Relaxed structures from a DFT study of a regular Si-O bond near the interface of HfO2/SiO2 on Si0.75Ge0.25(001) strained to Si

They can include metastable forms and reference structures, such as a clean host or a free molecule. Learned potentials proposed many of the starting structures, and made any amorphous part.

A reaction's end (FGe22H5Hf33O130Si100), relaxed in r2SCAN:
291
Lattice="10.8885 0 0 0 10.8885 0 1.0626 -0.3853 38.1647" pbc="T T T"
O 2.841 2.765 0.082
O 8.31 8.135 0.13
Si 4.047 3.862 0.224
Si 9.475 9.271 0.201
Si 1.592 1.749 0.327
Si 1.997 7.056 0.292
Si 4.068 9.388 0.279
Si 7.204 6.98 0.402
Si 7.501 1.801 0.486
Si 9.141 3.571 0.485
Ge 2.825 0.056 1.54
Si 0.243 8.136 1.498
Si 8.513 0.051 1.635
Si 5.676 2.773 1.607
Si 3.068 5.505 1.638
Ge 5.586 8.18 1.629
Ge 8.301 5.388 1.732
Ge 0.065 2.753 1.764
Si 4.292 1.373 2.935
Ge 1.556 4.21 2.995
Si 9.807 6.788 2.959
Si 1.518 9.52 2.968
Ge 7.018 9.613 2.968
Si 6.913 4.09 3.133
Si 4.333 6.805 3.109
Si 9.764 1.292 3.174
Ge 8.4 8.157 4.345
Si 5.61 0.039 4.371
Ge 2.93 2.734 4.354
Si 8.342 2.711 4.426
Si 0.199 5.505 4.432
Si 2.909 8.198 4.367
Si 5.647 5.47 4.512
Si 0.256 10.84 4.467
Si 1.586 1.365 5.8
Si 6.972 1.365 5.752
Si 4.255 4.102 5.782
Si 9.731 4.094 5.777
Si 7.039 6.828 5.82
Si 1.563 6.851 5.753
Si 4.283 9.546 5.765
Si 9.738 9.516 5.772
Ge 8.352 -0.001 7.133
Ge 5.608 2.715 7.143
Si 2.963 0.039 7.163
Si 0.206 2.729 7.155
Ge 2.901 5.478 7.158
Si 8.406 5.469 7.168
Ge 11.066 8.144 7.169
Si 5.654 8.191 7.161
Si 9.733 1.365 8.52
Si 1.538 4.1 8.545
Ge 6.996 4.115 8.539
Si 4.313 6.815 8.54
Ge 1.567 9.563 8.54
Si 4.289 1.368 8.585
Si 9.719 6.795 8.597
Si 7.004 9.532 8.559
Si 5.686 0.024 9.931
Si 11.033 -0.002 9.908
Ge 8.355 2.691 9.945
Si 2.942 2.788 9.899
Si 11.088 5.44 9.947
Si 5.626 5.464 9.941
Si 8.355 8.179 9.941
Ge 2.959 8.168 9.952
Si 1.546 1.392 11.134
Si 9.695 4.103 11.284
Si 1.557 6.797 11.321
Si 6.978 6.824 11.284
Si 9.691 9.541 11.349
Si 4.369 9.555 11.286
Si 6.999 1.335 11.395
Si 4.304 4.107 11.354
Ge 2.953 0.101 12.506
Ge 11.052 2.654 12.553
Si 2.967 5.523 12.701
Ge 8.319 5.46 12.686
Ge 5.68 8.187 12.748
Si 11.088 8.17 12.672
Si 8.333 -0.032 12.802
Si 5.656 2.723 12.758
Ge 1.563 4.06 13.898
Si 1.643 9.579 13.87
Si 4.289 1.318 14.074
Si 9.756 1.318 14.075
Si 9.737 6.829 14.059
Si 6.97 4.093 14.164
Si 4.226 6.904 14.176
Ge 7.037 9.511 14.357
Si 2.65 2.488 15.238
Si 10.913 5.206 15.234
Si 0.552 0.173 15.279
Si 8.696 2.97 15.337
Si 3.26 8.764 15.347
Si 5.814 5.749 15.448
Si 5.058 10.409 15.405
Si 8.251 7.798 15.612
O 1.581 1.352 15.75
O 9.808 4.102 15.802
O 7.047 6.735 15.872
H 0.786 5.828 16.338
O 3.083 3.277 16.587
O 8.154 2.212 16.673
O 11.171 10.242 16.713
H 5.284 -0.046 16.814
O 2.466 8.651 16.818
O 5.079 5.437 16.872
O 8.931 7.981 17.093
H 9.683 10.484 17.395
Si 1.284 9.348 17.694
F 8.838 10.623 17.793
O 6.504 3.62 18.012
Si 2.612 3.361 18.133
Si 7.853 2.733 18.176
O 1.086 3.949 18.238
O 10.07 5.882 18.188
Si 5.314 4.678 18.274
Si 9.792 7.465 18.369
O 11.211 8.251 18.383
O 9.246 3.443 18.664
O 2.699 1.886 18.762
O 3.839 4.209 18.799
Si 10.525 4.457 18.828
O 1.955 10.264 18.84
O 7.369 1.599 19.195
O 5.932 5.601 19.455
Si 2.064 0.75 19.702
O 9.001 7.717 19.789
O 0.562 1.272 20.057
O 6.644 10.098 20.15
Si 7.512 0.574 20.42
O 10.752 4.701 20.399
O 9.106 0.289 20.608
Si 6.382 5.201 20.962
O 2.92 0.551 21.05
Si 10.378 1.04 21.221
O 7.831 4.547 21.226
Si 9.194 7.992 21.381
Hf 5.994 8.816 21.473
O 5.285 4.162 21.594
O 6.38 6.67 21.674
O 10.368 8.955 21.727
O 7.065 1.21 21.833
O 3.247 5.754 21.823
Hf 9.712 4.465 21.994
O 4.145 8.229 22.043
O 10.029 2.422 22.075
O 9.323 6.585 22.243
O 7.855 8.578 22.208
O 2.856 3.133 22.325
O 1.546 7.695 22.307
Si 3.888 4.362 22.35
O 11.028 0.278 22.5
Si 3.01 7.182 22.528
O 5.377 10.281 22.747
Hf 3.148 1.027 22.96
O 11.289 4.816 23.308
Hf 0.684 9.23 23.279
Hf 7.576 6.637 23.491
O 2.574 9.949 23.457
Hf 6.572 0.846 23.71
O 4.898 1.96 23.757
O 1.585 1.81 23.894
O 3.835 4.599 24.008
O 6.467 5.008 23.978
Hf 10.428 1.536 24.122
O 8.855 4.861 24.109
O 8.404 1.979 24.178
O 3.34 7.203 24.205
O 5.875 7.613 24.204
Hf 1.842 3.825 24.332
Hf 4.431 9.187 24.289
O 11.456 7.823 24.816
Hf 10.424 6.029 24.893
O 8.723 7.449 24.948
O 10.628 10.595 24.895
Hf 5.034 5.919 25.143
O 6.212 10.138 25.06
O 3.709 0.333 25.218
Hf 7.498 3.604 25.173
O 10.995 3.071 25.418
O 1.374 5.475 25.628
O 6.576 1.666 25.719
Hf 4.537 2.195 25.889
O 2.711 3.007 26.058
O 5.583 4.008 26.088
Hf 2.149 7.312 26.167
O 3.709 8.766 26.192
O 6.694 6.265 26.484
O 3.753 6.018 26.666
O 8.595 9.762 26.686
O 9.783 5.988 26.768
Hf 6.81 -0.254 26.923
Hf 8.291 7.579 26.943
Hf 10.514 10.413 26.947
O 1.448 0.769 27.008
O 1.272 9.112 27.027
O 7.991 3.75 27.066
Hf 3.012 10.467 27.063
O 9.918 1.446 27.19
Hf 0.932 2.709 27.314
O 4.685 0.877 27.515
O 6.488 8.804 27.719
Hf 6.502 4.907 28.05
O 1.936 6.895 28.229
O 9.965 7.936 28.181
O 7.262 1.122 28.357
O 10.384 3.905 28.361
Hf 8.87 2.487 28.536
O 2.235 3.781 28.477
O 4.898 3.653 28.606
Hf 3.369 5.463 28.649
O 8.015 6.163 28.708
Hf 9.947 5.846 28.909
O 5.215 6.375 29.007
O 2.762 9.711 29.025
O 10.612 10.326 29.032
Hf 0.825 8.503 29.136
Hf 5.592 1.87 29.363
O 0.917 1.858 29.506
Hf 5.758 8.314 29.548
O 7.291 3.46 29.562
O 5.402 10.47 29.818
O 3.722 1.496 30.055
O 11.061 6.927 30.273
O 9.271 1.872 30.432
Hf 2.35 2.958 30.357
O 2.899 5.102 30.537
O 7.374 8.19 30.526
Hf 10.892 0.48 30.742
Hf 3.599 10.35 30.677
O 9.528 4.657 30.893
O 4.393 8.456 31.046
O 0.911 9.351 31.045
O 5.843 2.495 31.396
Hf 7.921 3.233 31.551
O 1.939 0.845 31.758
O 1.046 3.678 31.808
Si 10.567 4.493 32.111
Si 7.701 8.393 32.095
O 3.492 3.369 32.228
O 7.064 4.919 32.226
Hf 11.154 7.858 32.297
O 9.872 0.082 32.433
O 2.382 7.201 32.417
O 9.161 7.832 32.363
O 7.452 9.942 32.464
Hf 2.503 5.173 32.613
Si 4.823 2.59 32.67
O 7.796 1.695 32.785
O 11.223 5.802 32.779
O 6.489 7.58 32.911
O 3.204 9.826 32.857
O 4.254 1.106 33.042
Si 8.398 0.234 33.075
Si 2.74 0.464 33.146
O 4.713 5.931 33.093
Hf 4.043 7.939 33.116
O 9.745 3.574 33.209
Si 6.363 5.927 33.241
O 5.432 3.31 34.003
O 11.189 8.71 34.09
O 1.915 0.769 34.463
O 2.428 5.175 34.576
O 8.252 0.049 34.699
O 7.173 5.826 34.655
Si 9.966 3.421 34.87
O 3.405 7.589 34.974
O 11.495 2.874 35.207
O 8.776 2.492 35.411
O 9.627 4.9 35.413
O 9.248 7.456 35.395
O 3.476 2.533 35.481
Si 5.104 2.786 35.529
Si 10.748 8.124 35.519
Si 1.944 1.952 35.582
Si 8.478 6.047 35.61
Si 2.428 6.426 35.596
Si 7.793 1.224 35.708
O 6.181 1.552 35.663
O 11.809 6.958 35.88
O 5.439 3.78 36.781
O 10.808 9.198 36.769
O 1.848 1.263 37.045
O 2.837 5.851 37.066
O 7.865 5.97 37.113
O 8.115 0.758 37.212
H 5.785 9.576 37.238
H 10.704 3.623 37.333
O 4.016 7.905 37.969

A reaction's end (FGe22H5Hf33O130Si100), relaxed in r2SCAN:
291
Lattice="10.8885 0 0 0 10.8885 0 1.0626 -0.3853 38.1647" pbc="T T T"
O 2.853 2.781 0.077
O 8.325 8.148 0.123
Si 4.06 3.878 0.214
Si 9.488 9.286 0.191
Si 1.606 1.762 0.326
Si 2.014 7.076 0.291
Si 4.086 9.406 0.269
Si 7.218 6.994 0.396
Si 7.517 1.817 0.483
Si 9.159 3.588 0.477
Ge 2.846 0.074 1.534
Si 0.26 8.16 1.491
Si 8.534 0.069 1.629
Si 5.693 2.795 1.6
Si 3.089 5.525 1.631
Ge 5.605 8.201 1.622
Ge 8.322 5.407 1.726
Ge 0.083 2.775 1.759
Si 4.313 1.395 2.929
Ge 1.576 4.231 2.988
Si 9.827 6.81 2.952
Si 1.538 9.541 2.962
Ge 7.038 9.633 2.96
Si 6.934 4.111 3.126
Si 4.355 6.826 3.102
Si 9.785 1.312 3.167
Ge 2.953 2.758 4.346
Ge 8.423 8.182 4.337
Si 5.635 0.064 4.363
Si 8.366 2.734 4.418
Si 0.223 5.53 4.424
Si 2.932 8.221 4.36
Si 0.281 -0.023 4.46
Si 5.673 5.496 4.505
Si 6.998 1.389 5.744
Si 1.588 6.876 5.745
Si 1.611 1.391 5.792
Si 4.279 4.128 5.773
Si 9.757 4.118 5.767
Si 7.064 6.854 5.813
Si 9.763 9.542 5.763
Si 4.308 9.571 5.757
Ge 8.381 0.027 7.126
Ge 5.636 2.743 7.132
Si 0.234 2.758 7.147
Si 2.991 0.068 7.153
Ge 2.93 5.507 7.151
Si 8.435 5.497 7.158
Ge 0.204 8.172 7.158
Si 5.682 8.22 7.154
Si 9.762 1.396 8.514
Si 1.568 4.13 8.537
Ge 7.024 4.146 8.527
Si 4.343 6.845 8.534
Ge 1.595 9.592 8.528
Si 4.319 1.397 8.572
Si 9.749 6.824 8.586
Si 7.034 9.56 8.551
Si 11.065 0.028 9.896
Si 5.717 0.057 9.92
Ge 8.384 2.728 9.936
Si 2.978 2.821 9.887
Si 5.661 5.495 9.933
Si 11.121 5.475 9.938
Ge 2.99 8.204 9.942
Si 8.387 8.207 9.931
Si 1.585 1.421 11.116
Si 4.339 4.141 11.346
Si 9.725 4.143 11.273
Si 1.591 6.834 11.313
Si 7.014 6.853 11.281
Si 4.4 9.591 11.275
Si 9.724 9.568 11.336
Si 7.027 1.373 11.383
Ge 2.989 0.137 12.499
Ge 11.089 2.688 12.522
Ge 8.359 5.499 12.693
Si 3.008 5.563 12.69
Ge 5.708 8.219 12.735
Si 11.128 8.209 12.667
Si 8.365 0.002 12.778
Si 5.691 2.761 12.755
Ge 1.594 4.097 13.864
Si 1.677 9.624 13.864
Si 9.804 1.342 14.035
Si 4.317 1.362 14.071
Si 9.781 6.876 14.066
Si 7.007 4.127 14.168
Si 4.265 6.941 14.176
Ge 7.068 9.55 14.333
Si 2.666 2.534 15.221
Si 10.955 5.234 15.217
Si 0.573 0.206 15.282
Si 8.753 2.983 15.297
Si 3.284 8.797 15.347
Si 5.866 5.799 15.448
Si 5.085 10.44 15.386
Si 8.293 7.863 15.61
O 1.595 1.406 15.732
O 9.851 4.123 15.778
O 7.108 6.777 15.87
H 0.839 5.832 16.326
O 8.255 2.186 16.644
O 3.08 3.346 16.564
O 11.204 10.28 16.689
H 5.327 -0.016 16.797
O 2.494 8.692 16.812
O 5.134 5.5 16.876
O 8.931 8.117 17.11
Si 1.3 9.41 17.667
O 6.489 3.573 17.881
Si 7.893 2.796 18.097
Si 2.63 3.413 18.116
O 10.098 5.959 18.148
Si 5.351 4.677 18.242
O 1.104 4.001 18.255
Si 9.824 7.541 18.35
O 11.247 8.305 18.379
O 9.239 3.55 18.611
O 2.757 1.934 18.734
O 3.867 4.254 18.772
Si 10.538 4.537 18.809
O 1.972 10.323 18.818
O 7.474 1.636 19.134
H 6.561 10.093 19.14
O 6.046 5.473 19.459
F 5.206 8.339 19.533
Si 2.129 0.797 19.68
O 9.028 7.781 19.766
O 0.653 1.375 20.071
O 6.792 10.228 20.068
Si 7.656 0.733 20.436
O 10.711 4.755 20.388
O 9.22 0.381 20.569
O 2.984 0.559 21.022
Si 6.355 5.11 21
Si 10.492 1.105 21.238
O 7.802 4.48 21.32
Hf 5.803 8.646 21.319
Si 9.118 8.004 21.375
O 5.225 4.084 21.585
O 6.261 6.577 21.713
O 7.105 1.24 21.825
O 10.241 8.986 21.839
O 3.204 5.715 21.853
Hf 9.716 4.492 22.015
O 10.081 2.449 22.108
O 7.712 8.539 22.068
O 9.254 6.585 22.214
O 4.09 8.178 22.221
O 2.79 3.1 22.33
O 1.483 7.664 22.328
Si 3.841 4.31 22.36
O 11.11 0.293 22.49
Si 2.925 7.112 22.602
O 5.311 10.272 22.674
Hf 3.126 0.983 22.958
O 11.287 4.837 23.326
Hf 11.533 9.215 23.315
Hf 7.523 6.613 23.488
O 2.534 9.926 23.471
Hf 6.521 0.789 23.683
O 4.872 1.932 23.732
O 1.586 1.787 23.952
O 3.817 4.535 24.021
O 6.449 4.967 23.991
Hf 10.422 1.518 24.143
O 8.841 4.843 24.108
O 8.392 1.936 24.17
O 3.267 7.115 24.262
O 5.835 7.551 24.252
Hf 4.425 9.144 24.252
Hf 1.814 3.799 24.36
O 11.425 7.797 24.846
Hf 10.395 6.008 24.922
O 8.682 7.422 24.946
O 10.598 10.562 24.886
O 6.205 10.087 25.017
O 3.705 0.309 25.21
Hf 7.486 3.559 25.163
Hf 5.006 5.865 25.167
O 10.962 3.056 25.43
O 6.544 1.613 25.683
O 1.334 5.442 25.675
Hf 4.508 2.167 25.874
O 2.69 2.99 26.088
O 5.57 3.961 26.096
Hf 2.13 7.281 26.186
O 3.681 8.744 26.172
O 6.668 6.229 26.503
O 3.734 5.979 26.693
O 8.57 9.736 26.679
O 9.732 5.959 26.784
Hf 8.258 7.552 26.947
Hf 6.786 10.609 26.895
O 1.424 0.742 26.995
O 1.251 9.087 27.034
Hf 2.993 10.438 27.05
Hf 10.492 10.381 26.952
O 7.968 3.71 27.059
O 9.898 1.415 27.183
Hf 0.918 2.684 27.334
O 4.662 0.859 27.508
O 6.456 8.786 27.709
Hf 6.485 4.875 28.06
O 9.944 7.913 28.18
O 7.237 1.091 28.335
O 1.934 6.882 28.255
O 10.356 3.878 28.365
Hf 8.848 2.452 28.529
O 2.208 3.768 28.499
O 4.877 3.637 28.626
Hf 3.359 5.443 28.673
O 7.989 6.137 28.727
Hf 9.92 5.82 28.919
O 5.205 6.355 29.023
O 2.745 9.696 29.019
O 10.589 10.305 29.033
Hf 11.695 8.479 29.137
Hf 5.572 1.839 29.359
O 0.904 1.832 29.504
Hf 5.744 8.298 29.547
O 7.277 3.426 29.559
O 5.384 10.456 29.821
O 3.705 1.475 30.058
O 11.037 6.907 30.277
O 9.253 1.844 30.428
Hf 2.335 2.936 30.369
O 7.366 8.193 30.521
O 2.887 5.076 30.559
Hf 10.875 0.459 30.742
Hf 3.577 10.33 30.673
O 9.514 4.634 30.896
O 4.376 8.438 31.041
O 0.899 9.332 31.043
O 5.829 2.471 31.394
Hf 7.905 3.209 31.549
O 1.925 0.828 31.762
O 1.029 3.653 31.817
Si 10.552 4.473 32.115
Si 7.691 8.379 32.093
O 3.477 3.343 32.242
O 7.052 4.897 32.225
Hf 11.143 7.836 32.296
O 9.86 0.065 32.437
O 2.37 7.178 32.419
O 9.15 7.815 32.362
O 7.441 9.923 32.479
Hf 2.489 5.15 32.626
Si 4.814 2.566 32.671
O 7.785 1.677 32.789
O 11.211 5.781 32.783
O 6.476 7.56 32.9
O 3.187 9.806 32.855
O 4.246 1.082 33.045
Si 8.388 0.218 33.083
Si 2.73 0.445 33.148
O 4.704 5.912 33.102
Hf 4.033 7.92 33.11
O 9.73 3.558 33.214
Si 6.355 5.909 33.24
O 5.432 3.29 33.998
O 11.187 8.699 34.082
O 1.912 0.758 34.468
O 2.418 5.168 34.59
O 8.248 0.041 34.708
O 7.174 5.818 34.651
Si 9.96 3.413 34.873
O 3.398 7.585 34.971
O 11.49 2.863 35.206
O 8.769 2.488 35.419
O 9.625 4.895 35.413
O 9.248 7.454 35.391
O 3.475 2.528 35.478
Si 5.102 2.779 35.527
Si 10.747 8.123 35.515
Si 1.943 1.946 35.581
Si 8.477 6.044 35.607
Si 2.423 6.426 35.601
Si 7.79 1.218 35.715
O 6.177 1.544 35.673
O 11.805 6.958 35.887
O 5.443 3.786 36.768
O 10.811 9.208 36.756
O 1.855 1.265 37.049
O 2.843 5.863 37.072
O 7.869 5.978 37.112
O 8.119 0.758 37.22
H 5.8 9.593 37.227
H 10.724 3.642 37.327
O 4.035 7.921 37.96

A reaction's end (FGe22H5Hf33O130Si100), relaxed in r2SCAN:
291
Lattice="10.8885 0 0 0 10.8885 0 1.0626 -0.3853 38.1647" pbc="T T T"
O 2.771 2.842 0.076
O 8.231 8.213 0.106
Si 3.992 3.923 0.212
Si 9.416 9.328 0.179
Si 3.984 9.453 0.237
Si 1.538 1.809 0.328
Si 1.933 7.112 0.292
Si 7.144 7.041 0.378
Si 7.448 1.863 0.479
Si 9.077 3.639 0.459
Ge 2.763 0.12 1.52
Si 0.171 8.198 1.478
Si 8.46 0.117 1.616
Si 5.614 2.837 1.586
Si 3.015 5.574 1.626
Ge 5.509 8.246 1.577
Ge 10.885 2.825 1.739
Ge 8.238 5.457 1.71
Si 4.217 1.45 2.906
Si 9.727 6.867 2.934
Si 1.438 9.596 2.938
Ge 6.93 9.692 2.914
Ge 1.477 4.293 2.961
Si 6.839 4.169 3.104
Si 4.264 6.891 3.083
Si 9.692 1.373 3.151
Si 5.531 0.116 4.329
Ge 2.846 2.815 4.31
Ge 8.305 8.244 4.292
Si 2.827 8.28 4.333
Si 0.178 0.034 4.436
Si 8.263 2.793 4.394
Si 11.007 5.589 4.397
Si 5.572 5.555 4.479
Si 6.881 1.45 5.707
Si 4.165 4.189 5.732
Si 9.644 4.187 5.736
Si 1.472 6.942 5.713
Si 4.192 9.639 5.722
Si 9.633 9.606 5.716
Si 1.499 1.461 5.756
Si 6.952 6.929 5.775
Si 2.871 0.138 7.111
Ge 8.257 0.09 7.086
Ge 5.512 2.801 7.089
Si 11.006 2.827 7.108
Ge 2.807 5.562 7.104
Si 8.315 5.574 7.113
Ge 10.951 8.236 7.107
Si 5.558 8.288 7.113
Si 4.184 1.47 8.535
Si 9.626 1.479 8.459
Si 1.442 4.202 8.503
Ge 6.887 4.232 8.46
Si 4.204 6.913 8.474
Si 6.899 9.636 8.51
Ge 1.432 9.681 8.453
Si 9.618 6.894 8.551
Si 10.926 0.124 9.842
Ge 2.802 8.266 9.832
Si 5.577 0.133 9.878
Ge 8.258 2.837 9.86
Si 2.842 2.892 9.858
Si 10.991 5.547 9.903
Si 5.509 5.556 9.87
Si 8.244 8.277 9.885
Si 1.427 1.516 11.089
Si 4.186 9.644 11.146
Si 9.604 4.21 11.239
Si 6.86 6.902 11.209
Si 6.885 1.517 11.29
Si 4.189 4.227 11.314
Si 1.448 6.921 11.267
Si 9.581 9.662 11.26
Ge 2.822 0.185 12.421
Ge 10.959 2.782 12.54
Si 8.225 0.155 12.636
Ge 8.218 5.564 12.633
Ge 5.435 8.23 12.565
Si 10.973 8.304 12.601
Si 5.557 2.868 12.719
Si 2.844 5.64 12.663
Si 1.512 9.705 13.824
Ge 1.427 4.24 13.915
Ge 6.733 9.72 13.939
Si 4.139 1.441 13.955
Si 9.645 1.413 14.014
Si 9.596 6.995 13.986
Si 6.895 4.218 14.159
Si 4.104 6.985 14.163
Si 2.554 2.612 15.169
Si 10.736 5.388 15.233
Si 7.966 8.192 15.176
Si 0.434 0.296 15.267
Si 8.623 3.049 15.312
Si 3.114 8.859 15.294
Si 4.901 10.53 15.268
Si 5.785 5.915 15.438
O 1.44 1.525 15.668
O 9.681 4.23 15.759
O 6.858 7.126 15.75
H 0.553 5.995 16.379
F 8.503 9.079 16.403
O 3.194 3.226 16.534
H 5.308 0.031 16.649
O 8.254 2.214 16.672
O 11.129 10.411 16.7
O 2.319 8.705 16.757
O 5.278 5.465 16.927
O 8.736 6.796 17.594
Si 1.124 9.41 17.634
H 7.892 7.244 17.67
Si 2.824 3.184 18.107
O 6.7 3.599 18.122
Si 8.052 2.711 18.201
O 10.962 8.335 18.218
O 1.307 3.716 18.322
Si 5.485 4.639 18.297
O 9.444 3.45 18.64
O 10.771 5.823 18.644
Si 9.923 7.177 18.624
O 2.907 1.68 18.678
O 4.045 4.04 18.766
O 1.837 10.179 18.875
Si 10.827 4.258 19.006
O 7.654 1.487 19.17
O 6.014 5.577 19.512
Si 2.157 0.663 19.682
O 9.162 7.564 20.023
O 0.724 1.336 20.11
O 6.865 10 20.178
Si 7.713 0.493 20.442
O 9.312 0.203 20.642
O 10.953 4.278 20.603
O 3.038 0.444 21.017
Si 6.48 5.129 21.007
O 7.937 4.474 21.242
Si 10.564 0.984 21.274
Hf 6.12 8.726 21.491
O 5.374 4.093 21.627
Si 9.294 7.891 21.59
O 6.495 6.581 21.746
O 7.221 1.137 21.835
O 3.322 5.675 21.854
O 10.394 8.929 21.942
Hf 9.776 4.336 22.103
O 4.269 8.133 22.062
O 10.09 2.284 22.197
O 2.932 3.048 22.299
O 1.651 7.656 22.313
O 7.924 8.468 22.345
Si 3.959 4.275 22.363
O 9.448 6.479 22.425
O 11.301 0.233 22.512
Si 3.107 7.114 22.548
O 5.532 10.169 22.754
Hf 3.188 0.97 22.926
O 11.355 4.737 23.384
Hf 0.827 9.175 23.358
O 2.73 9.88 23.471
Hf 7.629 6.542 23.595
Hf 6.664 0.771 23.71
O 4.958 1.837 23.735
O 1.695 1.77 23.968
O 3.905 4.488 24.031
O 6.524 4.9 24.027
Hf 10.53 1.462 24.177
O 8.489 1.883 24.247
O 8.916 4.758 24.206
O 3.418 7.119 24.227
O 5.942 7.516 24.286
Hf 4.534 9.115 24.323
Hf 1.915 3.771 24.402
Hf 10.486 5.972 24.936
O 11.551 7.752 24.858
O 10.723 10.512 24.92
O 8.795 7.386 25.016
O 6.286 10.078 25.081
Hf 7.557 3.51 25.236
Hf 5.085 5.82 25.187
O 3.772 0.263 25.276
O 11.061 2.991 25.469
O 6.618 1.594 25.728
O 1.432 5.409 25.688
Hf 4.58 2.111 25.886
O 2.776 2.954 26.128
O 5.634 3.925 26.146
Hf 2.222 7.247 26.217
O 3.77 8.702 26.217
O 6.754 6.191 26.517
O 3.814 5.946 26.71
O 8.652 9.706 26.714
O 9.848 5.929 26.815
Hf 6.876 10.585 26.947
O 1.5 0.704 27.043
Hf 8.344 7.521 26.994
Hf 10.571 10.347 26.987
O 8.043 3.689 27.121
O 1.335 9.052 27.063
Hf 3.069 10.408 27.095
O 9.961 1.377 27.222
Hf 0.988 2.643 27.368
O 4.729 0.851 27.552
O 6.528 8.762 27.743
Hf 6.553 4.855 28.097
O 10.022 7.892 28.21
O 2.004 6.847 28.272
O 7.303 1.069 28.385
O 10.431 3.841 28.399
O 2.271 3.735 28.527
Hf 8.922 2.422 28.573
O 4.934 3.64 28.677
Hf 3.434 5.401 28.701
O 8.07 6.113 28.745
Hf 10.002 5.784 28.94
O 5.269 6.341 29.045
O 2.812 9.661 29.062
O 10.659 10.273 29.063
Hf 0.882 8.449 29.168
Hf 5.624 1.826 29.386
O 0.949 1.801 29.532
O 7.331 3.398 29.59
Hf 5.783 8.286 29.571
O 5.438 10.443 29.854
O 3.752 1.46 30.084
O 11.109 6.875 30.3
Hf 2.372 2.911 30.397
O 9.31 1.825 30.473
O 7.407 8.169 30.534
O 2.926 5.063 30.579
Hf 3.634 10.321 30.71
Hf 10.921 0.429 30.777
O 9.552 4.623 30.901
O 4.421 8.425 31.074
O 0.94 9.308 31.075
O 5.861 2.46 31.419
Hf 7.943 3.194 31.577
O 1.963 0.811 31.781
O 1.056 3.638 31.836
Si 10.581 4.461 32.125
Si 7.722 8.351 32.108
O 7.069 4.884 32.221
O 3.497 3.324 32.261
Hf 11.171 7.817 32.316
O 2.395 7.167 32.438
O 9.177 7.777 32.373
O 9.889 0.039 32.465
O 7.474 9.894 32.496
Hf 2.516 5.138 32.643
Si 4.839 2.556 32.688
O 7.807 1.651 32.801
O 11.237 5.763 32.805
O 6.497 7.539 32.906
O 3.223 9.795 32.885
Si 8.413 0.194 33.102
O 4.275 1.071 33.07
O 4.716 5.894 33.108
Hf 4.058 7.906 33.133
Si 2.759 0.433 33.173
O 9.729 3.554 33.211
Si 6.366 5.888 33.237
O 5.44 3.299 34.009
O 11.192 8.708 34.086
O 1.915 0.751 34.475
O 2.423 5.162 34.605
O 7.174 5.795 34.649
O 8.244 0.033 34.727
Si 9.949 3.413 34.874
O 3.408 7.573 34.988
O 11.479 2.865 35.194
O 8.753 2.491 35.412
O 9.62 4.897 35.41
O 9.241 7.454 35.38
O 3.462 2.529 35.473
Si 5.087 2.789 35.532
Si 10.735 8.133 35.513
Si 1.929 1.951 35.576
Si 8.472 6.045 35.602
Si 2.413 6.426 35.609
Si 7.771 1.222 35.712
O 6.158 1.551 35.675
O 11.797 6.971 35.885
O 10.776 9.225 36.746
O 5.408 3.804 36.769
O 1.811 1.282 37.044
O 2.804 5.863 37.087
O 7.842 5.993 37.097
O 8.082 0.775 37.222
H 5.684 9.642 37.188
H 10.647 3.685 37.309
O 3.918 7.978 37.944
